Relaxed point defects in Ni2AlSi3 (Pn-3m)

Each is one defect in a periodic cell, named by the atoms that it adds and removes. Nearby atoms may have rearranged, and its site needn't be the most stable one. Unless it was free, the lattice is the bulk crystal's, which may come from another functional.

One interstitial H atom (Al8HNi16Si24), relaxed in r2SCAN with the lattice free:
49
Lattice="5.4377 5.4424 5.3979 -5.4321 5.4383 -5.3995 -5.436 5.4368 5.4018" pbc="T T T"
Ni -4.071 6.782 -4.035
Si -5.477 8.095 -2.706
Ni -4.064 4.077 -1.354
Si -2.708 2.719 0
Al -5.422 5.431 -0.002
Si -2.704 5.431 -0.001
Al 0.019 5.432 0.016
Si -8.148 8.154 0.001
Si -5.426 8.151 -0.02
Si -2.7 8.152 -0.014
Al -10.857 10.871 0.001
Si -8.147 10.876 0.003
Ni -4.063 6.805 1.334
Ni -6.765 9.514 1.329
Ni -1.354 9.516 1.336
Ni -1.354 4.073 1.363
Ni 1.371 6.808 1.365
H 1.677 4.106 2.54
Si -5.404 5.442 2.701
Si -2.717 5.443 2.702
Si -0.066 5.503 2.696
Al -8.133 8.181 2.698
Si -5.421 8.158 2.699
Al -2.714 8.166 2.694
Si 0.004 8.169 2.703
Si -8.131 10.852 2.699
Si -5.418 10.873 2.695
Si -2.712 10.871 2.696
Si 0.002 10.866 2.699
Al -8.074 13.506 2.685
Si -5.405 13.587 2.699
Al -2.717 13.587 2.697
Ni -4.067 4.075 4.048
Ni 1.359 4.069 3.992
Ni -6.769 6.813 4.057
Ni -1.375 6.822 4.065
Ni -4.068 9.515 4.059
Ni -6.763 12.216 4.063
Ni -1.369 12.218 4.058
Al 0.013 5.437 5.375
Si 2.73 5.439 5.376
Si -5.42 8.155 5.411
Si -2.712 8.16 5.416
Si 0.013 8.165 5.398
Si -2.707 10.871 5.405
Si -5.415 13.594 5.401
Ni 1.371 6.786 6.73
Ni -1.327 9.521 6.762
Si -2.624 10.965 8.067
